Relaxed structures from a DFT study of interstitial H at the intrinsic stacking fault on (111) in GaAs (F-43m)

They can include metastable forms, forms that only their symmetry keeps from distorting, and reference structures, such as a clean host or a free molecule. Many lattices were held, and may come from another functional. Learned potentials proposed many of the starting structures, and made any amorphous part.

A periodic cell with the fault and a point defect at one site (96 As, 96 Ga and 1 H atoms, charge +1), relaxed in r2SCAN:
193
Lattice="12.0318 -6.9465 0 0 13.8931 0 0 0 26.2312" pbc="T T T"
Ga 6.015 3.495 0.008
Ga 1.975 3.602 0.008
Ga 11.926 6.919 0.007
Ga 1.988 10.415 0.007
Ga 4.456 -0.257 0.167
As 6.029 -3.48 2.446
As 10.031 -3.47 2.441
As 0.005 0.005 2.447
As 8.038 0.001 2.446
As 2.008 3.478 2.447
As 10.035 3.476 2.441
As 0.009 6.948 2.441
As 4.019 6.946 2.441
As 8.03 6.947 2.441
As 2.012 10.406 2.45
As 4.036 -0.01 2.52
As 6.035 3.482 2.45
Ga 8.035 -4.635 3.27
Ga 6.065 -1.18 3.308
Ga 10.043 -1.158 3.269
Ga 0 2.322 3.267
Ga 4.031 2.346 3.264
Ga 8.038 2.315 3.27
Ga 2.015 5.798 3.271
Ga 6.026 5.8 3.271
Ga 10.03 5.786 3.27
Ga 0 9.257 3.271
Ga 4.024 9.256 3.27
Ga 1.993 12.71 3.266
As 8.03 -4.631 5.72
As 2.011 -1.156 5.716
As 6.033 -1.162 5.745
As 10.036 -1.156 5.719
As 0.005 2.318 5.716
As 4.016 2.317 5.714
As 8.03 2.318 5.719
As 2.012 5.791 5.719
As 6.023 5.791 5.719
As 10.034 5.791 5.718
As 0.006 9.263 5.719
As 4.018 9.261 5.718
Ga 10.034 -5.788 6.538
Ga 4.015 -2.318 6.538
Ga 8.041 -2.321 6.549
Ga 2.009 1.161 6.534
Ga 6.025 1.164 6.537
Ga 10.034 1.159 6.539
Ga 0.008 4.633 6.538
Ga 4.018 4.635 6.537
Ga 8.028 4.634 6.537
Ga 2.011 8.106 6.538
Ga 6.024 8.106 6.539
Ga 0.005 11.578 6.537
As 10.032 -5.786 8.988
As 4.014 -2.313 8.987
As 8.029 -2.314 8.995
As 2.01 1.161 8.984
As 6.02 1.162 8.987
As 10.031 1.161 8.988
As 0.006 4.633 8.988
As 4.015 4.633 8.987
As 8.026 4.635 8.986
As 2.01 8.107 8.987
As 6.021 8.107 8.988
As 0.005 11.581 8.987
Ga 6.02 -3.471 9.808
Ga 10.034 -3.471 9.814
Ga 0.005 0.003 9.808
Ga 4.015 0.004 9.808
Ga 8.026 0.005 9.809
Ga 2.01 3.476 9.809
Ga 6.021 3.478 9.809
Ga 10.031 3.477 9.809
Ga 0.005 6.949 9.809
Ga 4.015 6.95 9.809
Ga 8.027 6.95 9.809
Ga 2.009 10.422 9.81
As 6.015 -3.469 12.272
As 10.028 -3.469 12.277
As 0.002 0.005 12.273
As 4.011 0.005 12.273
As 8.021 0.006 12.273
As 2.007 3.477 12.274
As 6.017 3.479 12.273
As 10.027 3.478 12.273
As 0.001 6.951 12.273
As 4.011 6.951 12.273
As 8.023 6.951 12.274
As 2.006 10.424 12.274
Ga 10.028 -5.786 13.097
Ga 4.01 -2.311 13.096
Ga 8.019 -2.31 13.092
Ga 2.006 1.162 13.097
Ga 6.015 1.163 13.095
Ga 10.027 1.162 13.096
Ga 0.002 4.636 13.097
Ga 4.011 4.636 13.096
Ga 8.022 4.636 13.096
Ga 2.005 8.108 13.096
Ga 6.016 8.109 13.095
Ga 0 11.582 13.096
As 10.025 -5.784 15.564
As 4.008 -2.309 15.563
As 8.015 -2.308 15.558
As 2.003 1.164 15.564
As 6.014 1.165 15.562
As 10.026 1.163 15.563
As -0.001 4.637 15.563
As 4.01 4.638 15.563
As 8.02 4.637 15.563
As 12.029 4.636 15.563
As 2.004 8.11 15.563
As 6.015 8.109 15.562
Ga 12.031 -6.942 16.379
Ga 6.013 -3.468 16.376
Ga 10.02 -3.465 16.368
Ga 4.009 0.007 16.377
Ga 8.02 0.007 16.375
Ga 2.005 3.48 16.378
Ga 6.015 3.48 16.377
Ga 10.025 3.479 16.379
Ga -0.001 6.952 16.379
Ga 4.009 6.953 16.379
Ga 8.02 6.952 16.379
Ga 2.003 10.426 16.377
As 12.026 -6.941 18.836
As 6.01 -3.468 18.832
As 10.01 -3.46 18.821
As 4.007 0.007 18.835
As 8.018 0.009 18.832
As 12.028 0.008 18.836
As 2.001 3.482 18.835
As 6.013 3.482 18.834
As 10.021 3.479 18.836
As 4.007 6.955 18.836
As 8.016 6.953 18.836
As 2 10.425 18.834
Ga 8.014 -4.624 19.645
Ga 12.013 -4.615 19.619
Ga 2.002 -1.153 19.642
Ga 6.014 -1.152 19.636
Ga 10.021 -1.148 19.644
Ga 4.01 2.324 19.642
Ga 8.015 2.323 19.648
Ga 12.027 2.323 19.649
Ga 2.002 5.798 19.648
Ga 6.011 5.797 19.649
Ga 10.02 5.794 19.648
Ga 4.005 9.27 19.648
As 8.011 -4.624 22.105
As 11.991 -4.602 22.075
As 6.026 -1.158 22.099
As 10.019 -1.145 22.104
As 4.014 2.33 22.108
As 8.014 2.325 22.11
As 12.026 2.323 22.109
As 2.002 5.802 22.109
As 6.01 5.798 22.109
As 10.017 5.792 22.11
As 4.003 9.271 22.11
As 1.998 12.733 22.108
Ga 1.975 1.181 22.806
Ga 4.022 -2.301 22.902
Ga 8.028 -2.314 22.929
Ga 12.026 -2.292 22.919
Ga 6.014 1.148 22.904
Ga 10.021 1.168 22.923
Ga 4.005 4.647 22.926
Ga 8.01 4.639 22.93
Ga 12.018 4.636 22.926
Ga 1.998 8.117 22.93
Ga 6.009 8.113 22.924
Ga 10.009 8.106 22.92
As 1.69 1.354 25.257
As 8.024 -2.312 25.388
As 11.996 -2.266 25.38
As 6.089 1.184 25.375
As 10.042 1.182 25.382
As 4.015 4.64 25.385
As 8.017 4.632 25.389
As 12.03 4.631 25.386
As 2.008 8.113 25.388
As 6.011 8.088 25.383
As 9.979 8.117 25.382
As 4.027 11.506 25.374
H 2.955 0.658 25.781
Ga 10.021 -3.466 26.221
Ga 8.081 -0.003 26.224
Ga 10.02 3.483 26.221
Ga 8 6.939 26.22
Ga -0.001 6.981 26.221
Ga 4.007 6.955 26.22
Ga 6.054 10.379 26.224

A periodic cell with the fault and a point defect at one site (96 As, 96 Ga and 1 H atoms, charge +1), relaxed in r2SCAN:
193
Lattice="12.0318 -6.9465 0 0 13.8931 0 0 0 26.2312" pbc="T T T"
Ga 3.937 -0.074 0.041
Ga 10.03 3.501 0.009
Ga 6.049 3.58 0.047
Ga 5.994 10.405 0.007
Ga 8.334 -0.177 0.114
As 12.024 -6.943 2.445
As 10.023 -3.473 2.444
As 12.03 0.003 2.445
As 2.001 3.476 2.446
As 4.004 6.952 2.444
As 8.018 6.95 2.446
As 2.001 10.421 2.446
As 3.997 -0.003 2.475
As 8.002 0.012 2.489
As 6.013 3.486 2.479
As 10.034 3.484 2.453
As 6.012 10.41 2.452
Ga 5.989 -1.182 3.279
Ga 10.044 -1.168 3.282
Ga 0 2.315 3.27
Ga 3.998 2.322 3.276
Ga 8.031 2.352 3.281
Ga 2.006 5.79 3.27
Ga 6.01 5.811 3.281
Ga 10.023 5.801 3.276
Ga 0.003 9.263 3.274
Ga 4 9.261 3.275
Ga 8.021 9.261 3.273
Ga 1.985 12.729 3.28
As 8.019 -4.63 5.722
As 12.027 -4.629 5.72
As 6.013 -1.156 5.726
As 10.021 -1.155 5.728
As 4.005 2.318 5.725
As 8.019 2.317 5.727
As 12.03 2.317 5.723
As 2.001 5.791 5.72
As 6.011 5.795 5.728
As 10.022 5.791 5.724
As 4.006 9.264 5.724
As 1.998 12.736 5.728
Ga 10.024 -5.787 6.542
Ga 8.016 -2.318 6.543
Ga 1.999 1.16 6.542
Ga 6.011 1.161 6.541
Ga 10.027 1.163 6.543
Ga 0 4.631 6.54
Ga 4.006 4.635 6.542
Ga 8.017 4.636 6.543
Ga 12.026 4.632 6.545
Ga 2.002 8.106 6.542
Ga 6.012 8.11 6.545
Ga 4.004 11.578 6.542
As 10.024 -5.788 8.991
As 4.008 -2.314 8.992
As 8.018 -2.314 8.992
As 12.028 -2.314 8.99
As 2.002 1.16 8.991
As 6.013 1.159 8.99
As 10.024 1.159 8.992
As 4.007 4.632 8.991
As 8.018 4.632 8.992
As 12.028 4.632 8.993
As 2.002 8.105 8.991
As 6.013 8.107 8.993
Ga 12.029 -6.945 9.813
Ga 6.013 -3.471 9.815
Ga 10.024 -3.473 9.813
Ga 4.007 0.002 9.813
Ga 8.019 0.001 9.813
Ga 12.03 0.002 9.813
Ga 2.002 3.475 9.813
Ga 6.013 3.475 9.813
Ga 10.023 3.475 9.815
Ga 4.008 6.948 9.813
Ga 8.019 6.948 9.813
Ga 2.003 10.421 9.813
As 12.03 -6.946 12.277
As 6.015 -3.473 12.279
As 10.025 -3.474 12.277
As 4.009 0.001 12.277
As 8.02 0 12.278
As 2.003 3.474 12.277
As 6.014 3.474 12.277
As 10.025 3.473 12.278
As -0.001 6.947 12.277
As 4.009 6.947 12.277
As 8.02 6.947 12.277
As 2.004 10.42 12.277
Ga 10.025 -5.789 13.1
Ga 4.009 -2.315 13.099
Ga 8.02 -2.316 13.1
Ga 12.029 -2.315 13.098
Ga 2.003 1.158 13.099
Ga 6.015 1.158 13.099
Ga 10.026 1.157 13.1
Ga 4.009 4.631 13.099
Ga 8.02 4.631 13.099
Ga 2.004 8.104 13.1
Ga 6.015 8.103 13.099
Ga 0 11.578 13.099
As 10.028 -5.79 15.567
As 4.012 -2.317 15.566
As 8.024 -2.317 15.567
As 2.006 1.158 15.565
As 6.018 1.158 15.566
As 10.03 1.158 15.567
As -0.001 4.632 15.564
As 4.012 4.631 15.566
As 8.023 4.631 15.566
As 2.008 8.104 15.567
As 6.018 8.102 15.565
As 0.004 11.578 15.566
Ga 10.029 -3.475 16.382
Ga 0.003 0 16.383
Ga 4.012 -0.001 16.378
Ga 8.025 -0.001 16.378
Ga 2.004 3.475 16.376
Ga 6.018 3.474 16.379
Ga 10.031 3.475 16.377
Ga 0.004 6.946 16.383
Ga 4.013 6.946 16.382
Ga 8.024 6.946 16.382
Ga 2.008 10.419 16.382
Ga 6.018 10.417 16.378
As 10.031 -3.478 18.84
As 0.004 -0.001 18.84
As 4.011 -0.001 18.835
As 8.027 -0.002 18.836
As 2.001 3.477 18.83
As 6.018 3.474 18.835
As 10.035 3.476 18.833
As 0.008 6.946 18.841
As 4.014 6.945 18.84
As 8.025 6.946 18.839
As 2.009 10.418 18.839
As 6.018 10.412 18.833
Ga 6.019 -1.164 19.63
Ga 10.035 -1.161 19.642
Ga 4.004 2.321 19.631
Ga 8.029 2.318 19.631
Ga 8.025 -4.632 19.651
Ga 2.009 -1.16 19.651
Ga 0.006 2.313 19.656
Ga 2.012 5.787 19.656
Ga 6.02 5.789 19.651
Ga 10.031 5.79 19.651
Ga 0.004 9.261 19.65
Ga 4.013 9.259 19.652
As 6.019 -1.189 22.093
As 10.045 -1.168 22.105
As 0.015 2.309 22.118
As 4.019 2.311 22.085
As 8.049 2.327 22.094
As 2.02 5.779 22.119
As 6.021 5.791 22.113
As 10.034 5.788 22.112
As 0.011 9.261 22.112
As 4.015 9.257 22.112
As 8.029 9.255 22.112
As 2.006 12.731 22.113
Ga 6.051 1.136 22.817
Ga 10.037 -5.79 22.928
Ga 8.039 -2.318 22.897
Ga 2.021 1.147 22.938
Ga 10.039 1.145 22.898
Ga 0.017 4.622 22.932
Ga 4.03 4.624 22.939
Ga 8.025 4.642 22.925
Ga 2.012 8.097 22.928
Ga 6.02 8.106 22.933
Ga 0.002 11.575 22.934
Ga 4.003 11.569 22.926
H 4.646 1.989 24.834
As 5.873 1.24 25.337
As 8.008 -2.353 25.369
As 1.984 1.141 25.406
As 10.055 1.19 25.369
As 0.013 4.625 25.391
As 12.028 4.637 25.392
As 4.017 4.659 25.408
As 8.045 4.655 25.387
As 1.998 8.115 25.387
As 6.01 8.106 25.392
As 10.015 8.107 25.387
As 4.002 11.549 25.387
Ga 10.052 -3.485 26.224
Ga 2.021 3.465 26.226
Ga 0.024 6.933 26.225
Ga 12.007 6.949 26.223
Ga 3.997 6.969 26.223
Ga 8.015 6.966 26.226
Ga 1.988 10.418 26.226

A periodic cell with the fault and a point defect at one site (96 As, 96 Ga and 1 H atoms, charge +1), relaxed in r2SCAN:
193
Lattice="12.0318 -6.9465 0 0 13.8931 0 0 0 26.2312" pbc="T T T"
As 6.012 -3.466 2.432
As 10.026 -3.467 2.431
As 0 0.005 2.435
As 4.009 0.005 2.435
As 8.02 0.004 2.438
As 2.006 3.479 2.431
As 6.02 3.48 2.431
As 10.027 3.477 2.436
As 0 6.952 2.438
As 4.012 6.951 2.438
As 8.024 6.951 2.435
As 2.005 10.424 2.436
Ga 8.018 -4.623 3.238
Ga 2.005 -1.153 3.248
Ga 6.014 -1.152 3.249
Ga 10.026 -1.153 3.248
Ga 0.001 2.323 3.242
Ga 4.015 2.324 3.238
Ga 8.022 2.321 3.249
Ga 2.006 5.794 3.248
Ga 6.019 5.795 3.248
Ga 10.029 5.793 3.248
Ga 4.011 9.267 3.249
Ga 0.001 9.269 3.251
As 8.013 -4.617 5.694
As 10.027 -1.152 5.706
As 2.007 -1.15 5.708
As 6.013 -1.15 5.708
As 0.001 2.325 5.7
As 4.021 2.33 5.694
As 8.023 2.321 5.708
As 2.007 5.794 5.706
As 6.021 5.797 5.707
As 10.026 5.797 5.708
As 0.001 9.272 5.713
As 4.01 9.268 5.709
Ga 10.017 -5.772 6.494
Ga 4.011 -2.311 6.521
Ga 8.019 -2.306 6.517
Ga 2.017 1.175 6.494
Ga 6.016 1.166 6.519
Ga 10.028 1.163 6.518
Ga 0.001 4.639 6.518
Ga 4.015 4.641 6.516
Ga 8.023 4.636 6.521
Ga 2.006 8.109 6.518
Ga 6.018 8.113 6.519
Ga 0.001 11.591 6.522
As 10.003 -5.761 8.949
As 2.031 1.185 8.949
As 4.011 -2.312 8.984
As 8.015 -2.304 8.975
As 6.015 1.167 8.978
As 10.03 1.157 8.977
As 0.001 4.637 8.978
As 4.02 4.643 8.975
As 8.023 4.635 8.983
As 2.004 8.103 8.977
As 6.019 8.114 8.978
As 0.001 11.593 8.995
Ga 0.002 0.05 9.688
Ga 6.018 -3.467 9.806
Ga 10.02 -3.453 9.794
Ga 4.013 0.004 9.796
Ga 8.017 0.009 9.798
Ga 2.015 3.494 9.794
Ga 6.017 3.479 9.806
Ga 10.029 3.471 9.781
Ga 0.001 6.948 9.805
Ga 4.017 6.955 9.798
Ga 8.021 6.951 9.795
Ga 2.005 10.417 9.782
As 0.001 0.374 12.157
As 6.009 -3.47 12.277
As 10.008 -3.423 12.267
As 4.017 -0.002 12.269
As 7.997 -0.005 12.268
As 9.967 3.423 12.263
As 2.027 3.527 12.267
As 6.024 3.475 12.277
As 0 6.947 12.277
As 4.037 6.942 12.268
As 8.015 6.944 12.269
As 2.066 10.368 12.263
H 0.018 12.813 12.646
Ga 9.934 -5.706 13.132
Ga 4.026 -2.304 13.142
Ga 7.997 -2.301 13.115
Ga 10.001 1.103 13.119
Ga 2.099 1.244 13.13
Ga 6.015 1.165 13.116
Ga 0 4.639 13.116
Ga 4.037 4.647 13.115
Ga 8.006 4.643 13.141
Ga 2.031 8.049 13.119
Ga 6.017 8.113 13.116
Ga 0 11.051 13.288
As 8.018 -2.322 15.577
As 10.021 1.139 15.582
As 2.019 1.16 15.579
As 6.018 1.153 15.578
As 0.001 4.626 15.577
As 4.015 4.625 15.577
As 8.02 4.628 15.596
As 2.012 8.085 15.583
As 6.015 8.1 15.578
As 10.014 8.106 15.58
As 4.013 11.574 15.596
As 0 11.535 15.652
Ga 10.027 -3.468 16.407
Ga 0.001 0.019 16.375
Ga 4.021 -0.003 16.413
Ga 8.015 -0.013 16.409
Ga 9.997 3.44 16.436
Ga 2.007 3.479 16.407
Ga 6.012 3.465 16.409
Ga 0.001 6.938 16.408
Ga 4.019 6.934 16.41
Ga 8.012 6.944 16.413
Ga 2.036 10.387 16.436
Ga 6.021 10.411 16.409
As 0 13.88 18.832
As 10.026 -3.478 18.854
As 4.012 -0.003 18.859
As 8.019 -0.008 18.858
As 2.006 3.469 18.854
As 6.015 3.467 18.857
As 10.019 3.459 18.876
As 0 6.939 18.856
As 4.012 6.938 18.858
As 8.019 6.944 18.859
As 2.012 10.406 18.877
As 6.016 10.414 18.858
Ga 6.015 -1.165 19.678
Ga 10.026 -1.163 19.676
Ga 0 2.307 19.663
Ga 4.01 2.313 19.677
Ga 8.012 2.303 19.685
Ga 2.005 5.784 19.676
Ga 6.016 5.782 19.678
Ga 10.025 5.784 19.669
Ga 0 9.25 19.683
Ga 4.02 9.25 19.686
Ga 8.021 9.259 19.677
Ga 2.006 12.731 19.67
As 6.014 -1.161 22.128
As 10.025 -1.161 22.126
As 0 2.31 22.117
As 4.009 2.314 22.128
As 8.018 2.31 22.133
As 2.005 5.786 22.126
As 6.017 5.786 22.128
As 10.028 5.787 22.121
As -0.001 9.257 22.132
As 4.013 9.257 22.134
As 8.022 9.26 22.128
As 2.003 12.734 22.122
Ga 8.02 -2.317 22.944
Ga 2.004 1.156 22.941
Ga 6.013 1.155 22.947
Ga 10.025 1.153 22.946
Ga 0 4.627 22.939
Ga 4.011 4.629 22.943
Ga 8.023 4.629 22.941
Ga 2.006 8.1 22.947
Ga 6.019 8.101 22.947
Ga 10.028 8.102 22.941
Ga 0 11.576 22.942
Ga 4.008 11.576 22.942
As 10.028 -5.787 25.394
As 4.007 -2.314 25.395
As 8.02 -2.314 25.396
As 2.004 1.159 25.394
As 6.014 1.158 25.399
As 10.025 1.157 25.399
As 0 4.632 25.393
As 4.012 4.633 25.396
As 8.024 4.633 25.394
As 2.005 8.104 25.4
As 6.017 8.105 25.399
As 0 11.579 25.396
Ga 6.013 -3.47 26.208
Ga 10.027 -3.471 26.207
Ga 0 0.001 26.211
Ga 4.008 0.001 26.211
Ga 8.02 0.001 26.213
Ga 2.005 3.476 26.207
Ga 6.018 3.477 26.208
Ga 10.027 3.474 26.211
Ga 0 6.948 26.213
Ga 4.012 6.948 26.213
Ga 8.024 6.948 26.211
Ga 2.004 10.421 26.211

A periodic cell with the fault and a point defect at one site (96 As, 96 Ga and 1 H atoms, charge +1), relaxed in r2SCAN:
193
Lattice="12.0318 -6.9465 0 0 13.8931 0 0 0 26.2312" pbc="T T T"
As 6.01 -3.469 2.427
As 10.026 -3.471 2.43
As 0 0 2.432
As 4.013 0.001 2.429
As 8.022 0 2.433
As 2.007 3.476 2.429
As 6.022 3.477 2.428
As 10.026 3.471 2.43
As 0.001 6.94 2.428
As 4.011 6.947 2.433
As 8.019 6.947 2.43
As 2.007 10.418 2.43
Ga 8.016 -4.627 3.229
Ga 2.008 -1.158 3.235
Ga 6.017 -1.156 3.246
Ga 10.026 -1.157 3.246
Ga 0.001 2.318 3.235
Ga 4.017 2.32 3.228
Ga 8.022 2.315 3.246
Ga 2.007 5.79 3.246
Ga 6.015 5.791 3.246
Ga 10.025 5.788 3.235
Ga 0.001 9.255 3.229
Ga 4.011 9.262 3.246
As 8 -4.618 5.685
As 2.009 -1.16 5.696
As 6.016 -1.155 5.706
As 10.024 -1.156 5.706
As -0.001 2.322 5.696
As 4.031 2.329 5.685
As 8.021 2.315 5.706
As 2.006 5.79 5.706
As 6.014 5.791 5.706
As 10.021 5.787 5.696
As -0.001 9.239 5.686
As 4.009 9.262 5.706
Ga 10.003 -5.774 6.463
Ga 4.015 -2.316 6.516
Ga 8.021 -2.31 6.523
Ga 2.028 1.173 6.462
Ga 6.018 1.157 6.524
Ga 10.023 1.158 6.524
Ga 0 4.638 6.516
Ga 4.01 4.636 6.524
Ga 8.016 4.63 6.516
Ga 2.008 8.104 6.524
Ga 6.012 8.104 6.524
Ga -0.001 11.552 6.463
As 9.964 -5.751 8.936
As 2.063 1.195 8.934
As 12.03 4.565 8.936
As 4.021 -2.32 8.976
As 8.019 -2.313 8.982
As 12.03 -2.299 8.976
As 6.014 1.16 8.983
As 10.025 1.159 8.983
As 4.009 4.633 8.983
As 8.007 4.626 8.976
As 2.003 8.107 8.983
As 6.014 8.107 8.982
Ga 12.029 -6.943 9.257
Ga 6.022 -3.475 9.819
Ga 10.034 -3.442 9.813
Ga 4.028 -0.019 9.813
Ga 8.019 0.003 9.812
Ga 12.03 0.012 9.819
Ga 1.994 3.504 9.813
Ga 6.007 3.471 9.819
Ga 9.996 3.47 9.813
Ga 4.009 6.949 9.811
Ga 7.999 6.926 9.813
Ga 2.033 10.417 9.813
H 0.039 0.002 11.125
As 6.013 -3.47 12.284
As 10.026 -3.458 12.279
As 4.018 -0.003 12.281
As 8.02 0.003 12.277
As 2.003 3.486 12.281
As 6.016 3.476 12.284
As 10.016 3.471 12.28
As -0.001 6.948 12.284
As 4.009 6.949 12.277
As 8.01 6.942 12.279
As 2.015 10.417 12.28
As 0.003 0.003 12.661
Ga 4.013 -2.315 13.127
Ga 8.013 -2.307 13.114
Ga 6.023 1.162 13.114
Ga 10.023 1.151 13.114
Ga -0.001 4.637 13.127
Ga 4.015 4.64 13.114
Ga 8.016 4.631 13.127
Ga 2.006 8.098 13.114
Ga 6.005 8.109 13.114
Ga 9.936 -5.735 13.171
Ga 2.096 1.212 13.182
Ga -0.001 11.477 13.175
As 10.01 -5.777 15.621
As 4.01 -2.313 15.587
As 8.02 -2.311 15.578
As 2.025 1.171 15.629
As 6.019 1.16 15.578
As 10.026 1.158 15.578
As 0.001 4.632 15.587
As 4.013 4.636 15.578
As 8.023 4.634 15.587
As 2.007 8.104 15.578
As 6.014 8.107 15.577
As 0.001 11.559 15.624
Ga 6.018 -3.472 16.402
Ga 10.023 -3.455 16.42
Ga 0.001 0.002 16.413
Ga 4.03 -0.002 16.423
Ga 8.022 0.002 16.402
Ga 2.011 3.494 16.423
Ga 6.015 3.475 16.402
Ga 10.015 3.463 16.421
Ga 4.012 6.949 16.402
Ga 8.006 6.945 16.42
Ga 0.001 6.951 16.403
Ga 2.018 10.409 16.421
As 6.018 -3.473 18.853
As 10.026 -3.467 18.865
As 0.001 0.001 18.86
As 4.018 -0.001 18.867
As 8.022 0.001 18.852
As 2.008 3.481 18.867
As 6.016 3.474 18.853
As 10.023 3.471 18.866
As 0.001 6.949 18.853
As 4.012 6.948 18.852
As 8.017 6.946 18.865
As 2.01 10.417 18.866
Ga 8.021 -4.629 19.675
Ga 2.009 -1.158 19.674
Ga 6.023 -1.16 19.676
Ga 10.028 -1.151 19.675
Ga 0.001 2.32 19.674
Ga 4.014 2.318 19.675
Ga 8.017 2.313 19.676
Ga 2.007 5.797 19.676
Ga 6.012 5.787 19.675
Ga 10.025 5.788 19.674
Ga 0.001 9.261 19.675
Ga 4.017 9.26 19.676
As 8.022 -4.631 22.127
As 2.006 -1.157 22.125
As 6.019 -1.158 22.127
As 10.027 -1.156 22.126
As 0.001 2.315 22.125
As 4.012 2.316 22.127
As 8.021 2.314 22.127
As 2.007 5.792 22.127
As 6.015 5.789 22.126
As 10.028 5.789 22.125
As 0.001 9.262 22.127
As 4.013 9.261 22.127
Ga 10.028 -5.788 22.94
Ga 4.012 -2.315 22.937
Ga 8.024 -2.315 22.941
Ga 2.007 1.158 22.94
Ga 6.017 1.157 22.941
Ga 10.027 1.158 22.941
Ga 0.001 4.632 22.937
Ga 4.011 4.632 22.941
Ga 8.022 4.631 22.937
Ga 2.007 8.106 22.942
Ga 6.018 8.104 22.941
Ga 0.001 11.578 22.94
As 10.027 -5.789 25.394
As 4.01 -2.314 25.39
As 8.022 -2.315 25.395
As 2.006 1.158 25.394
As 6.018 1.158 25.395
As 10.028 1.157 25.395
As 0.001 4.63 25.39
As 4.012 4.632 25.395
As 8.023 4.632 25.391
As 2.007 8.104 25.395
As 6.017 8.105 25.395
As 0.001 11.577 25.394
Ga 6.015 -3.471 26.203
Ga 10.028 -3.473 26.205
Ga 0.001 0 26.205
Ga 4.012 0 26.204
Ga 8.023 0 26.208
Ga 2.007 3.474 26.204
Ga 6.019 3.475 26.203
Ga 10.027 3.473 26.205
Ga 0.001 6.944 26.203
Ga 4.012 6.947 26.208
Ga 8.022 6.946 26.205
Ga 2.007 10.42 26.205
